Relaxed structures: PbTi0.5Ge0.5O3/CaHf0.25Sn0.75O3 on LSAT(001)

Each layer is strained to the substrate's lattice, and an alloy is one ordered cell. In a superlattice, the layers' middles were held while the interfaces relaxed.

Bulk PbTi0.5Ge0.5O3, strained in its (001) plane, started from a⁻a⁻c⁻ tilts (PbTi0.5Ge0.5O3), relaxed in r2SCAN:
{"group": "P-1", "cell": {"a": 5.463, "b": 5.463, "c": 5.493, "alpha": 119.82, "beta": 119.82, "gamma": 90.0}, "sites": [["Ge", "1e", 0.5, 0.5, 0], ["O", "2i", 0.254, 0.7458, 0.9999], ["O", "2i", 0.2541, 0.254, 0.9999], ["O", "2i", 0.2542, 0.2541, 0.5081], ["Pb", "2i", 0.25, 0.7501, 0.5], ["Ti", "1a", 0, 0, 0]]}

Bulk CaHf0.25Sn0.75O3, strained in its (001) plane, started from a⁻a⁻c⁺ tilts (CaHf0.25Sn0.75O3), relaxed in r2SCAN:
{"group": "P-1", "cell": {"a": 5.463, "b": 5.463, "c": 8.073, "alpha": 90.09, "beta": 90.22, "gamma": 90.0}, "sites": [["Ca", "2i", 0.0488, 0.5101, 0.25], ["Ca", "2i", 0.4524, 0.0126, 0.7482], ["Hf", "1a", 0, 0, 0], ["O", "2i", 0.0318, 0.905, 0.7492], ["O", "2i", 0.194, 0.3099, 0.9495], ["O", "2i", 0.1972, 0.3048, 0.5555], ["O", "2i", 0.3029, 0.8046, 0.4456], ["O", "2i", 0.308, 0.8056, 0.0524], ["O", "2i", 0.4665, 0.3998, 0.251], ["Sn", "1b", 0, 0, 0.5], ["Sn", "1e", 0.5, 0.5, 0], ["Sn", "1h", 0.5, 0.5, 0.5]]}

Bulk CaHf0.25Sn0.75O3, strained in its (001) plane, started from a⁻a⁻c⁻ tilts (CaHf0.25Sn0.75O3), relaxed in r2SCAN:
{"group": "P-1", "cell": {"a": 5.463, "b": 5.463, "c": 8.162, "alpha": 90.11, "beta": 90.16, "gamma": 90.0}, "sites": [["Ca", "2i", 0.008, 0.5092, 0.7618], ["Ca", "2i", 0.4936, 0.9939, 0.7364], ["Hf", "1a", 0, 0, 0], ["O", "2i", 0.0531, 0.9464, 0.7492], ["O", "2i", 0.182, 0.3216, 0.0001], ["O", "2i", 0.1911, 0.691, 0.4443], ["O", "2i", 0.314, 0.811, 0.0515], ["O", "2i", 0.3179, 0.182, 0.5004], ["O", "2i", 0.4435, 0.5577, 0.7491], ["Sn", "1b", 0, 0, 0.5], ["Sn", "1e", 0.5, 0.5, 0], ["Sn", "1h", 0.5, 0.5, 0.5]]}

A superlattice of the two layers (11 Ca, 7 Ge, 3 Hf, 72 O, 13 Pb, 8 Sn and 6 Ti atoms), relaxed in r2SCAN:
120
Lattice="5.463 0 0 0 5.463 0 -0.035 0.0868 47.5862" pbc="T T T"
Hf 5.458 5.439 0.07
Ge 2.687 2.718 0.153
O 3.834 1.262 0.362
O 4.174 3.868 0.365
Ca 5.407 2.521 1.978
O 2.258 2.867 2.017
Ca 2.733 5.239 1.978
O 0.426 0.138 2.061
O 3.753 1.046 3.618
O 4.413 3.781 3.619
Sn 2.735 2.736 4.044
Sn 5.431 0.008 4.063
O 1.053 1.665 4.462
O 1.656 4.394 4.459
Ca 2.659 0.283 6.046
Ca 0.059 3.005 6.036
O 3.266 2.565 6.051
O 4.928 5.302 6.058
O 1.05 1.713 7.65
O 1.681 4.433 7.665
Hf 5.45 0.032 8.073
Sn 2.719 2.763 8.073
O 3.756 1.093 8.481
O 4.387 3.813 8.496
O 0.503 0.213 10.098
Ca 5.378 2.511 10.106
O 2.168 2.954 10.099
Ca 2.771 5.236 10.091
O 3.779 1.123 11.662
O 4.377 3.854 11.67
Sn 5.444 0.047 12.109
Sn 2.712 2.779 12.109
O 1.048 1.704 12.549
O 1.645 4.435 12.557
Ca 2.654 0.322 14.128
O 3.256 2.604 14.12
Ca 0.046 3.047 14.113
O 4.922 5.345 14.121
O 1.036 1.74 15.702
O 1.662 4.464 15.748
Hf 5.426 0.072 16.138
Sn 2.703 2.791 16.138
O 3.725 1.113 16.539
O 4.372 3.843 16.576
O 0.452 0.275 18.158
Ca 5.354 2.575 18.211
O 2.165 2.945 18.154
Ca 2.735 5.261 18.17
O 3.757 1.166 19.785
O 4.33 3.903 19.812
Sn 5.438 0.088 20.16
Sn 2.651 2.79 20.171
O 1.685 4.541 20.368
O 0.922 1.838 20.588
O 5.241 5.391 22.248
Pb 2.676 0.076 22.276
O 3.041 2.9 22.259
Ca 5.417 2.908 22.423
O 1.339 1.53 24
O 1.393 4.163 24.049
Ge 2.723 2.825 24.149
Ti 5.41 0.111 24.157
O 4.088 1.493 24.229
O 4.095 4.142 24.319
Pb 2.694 0.075 26.143
O 2.623 2.786 26.077
Pb 5.425 2.837 26.131
O 0.087 0.104 26.159
O 4.102 1.432 28.038
O 4.099 4.208 28.015
Ge -0.021 0.089 28.064
O 1.333 1.425 28.122
Ti 2.688 2.808 28.064
O 1.331 4.207 28.096
Pb 2.702 0.082 30.022
O 5.407 0.077 29.983
O 2.732 2.824 30.048
Pb 5.417 2.821 30.022
Ti 5.428 0.087 31.964
O 1.352 1.476 31.961
O 4.039 1.474 31.968
Ge 2.696 2.818 31.964
O 1.354 4.163 31.961
O 4.041 4.161 31.968
Pb 2.696 0.087 33.917
O 5.433 0.087 33.949
O 2.692 2.818 33.885
Pb 5.428 2.818 33.917
Ge 5.428 0.087 35.87
O 1.308 1.431 35.873
O 4.084 1.43 35.866
Ti 2.696 2.818 35.87
O 1.309 4.207 35.873
O 4.085 4.205 35.867
Pb 2.696 0.087 37.823
O 5.423 0.087 37.791
Pb 5.428 2.818 37.823
O 2.701 2.818 37.854
O 1.348 1.482 39.75
O 1.351 4.171 39.745
Ti -0.028 0.089 39.765
O 4.042 1.481 39.79
Ge 2.698 2.821 39.78
O 4.039 4.172 39.787
Pb -0.001 2.813 41.709
O 2.637 2.843 41.685
Pb 2.702 5.534 41.711
O 0.025 0.098 41.756
O 4.09 1.458 43.597
O 4.071 4.237 43.611
Ge 5.425 0.097 43.661
O 1.298 1.46 43.741
Ti 2.746 2.823 43.716
O 1.312 4.235 43.751
O 5.302 0.134 45.564
Pb 0.014 2.799 45.575
Pb 2.665 5.539 45.581
O 2.851 2.823 45.669
O 1.18 1.717 47.492
O 1.579 4.319 47.493
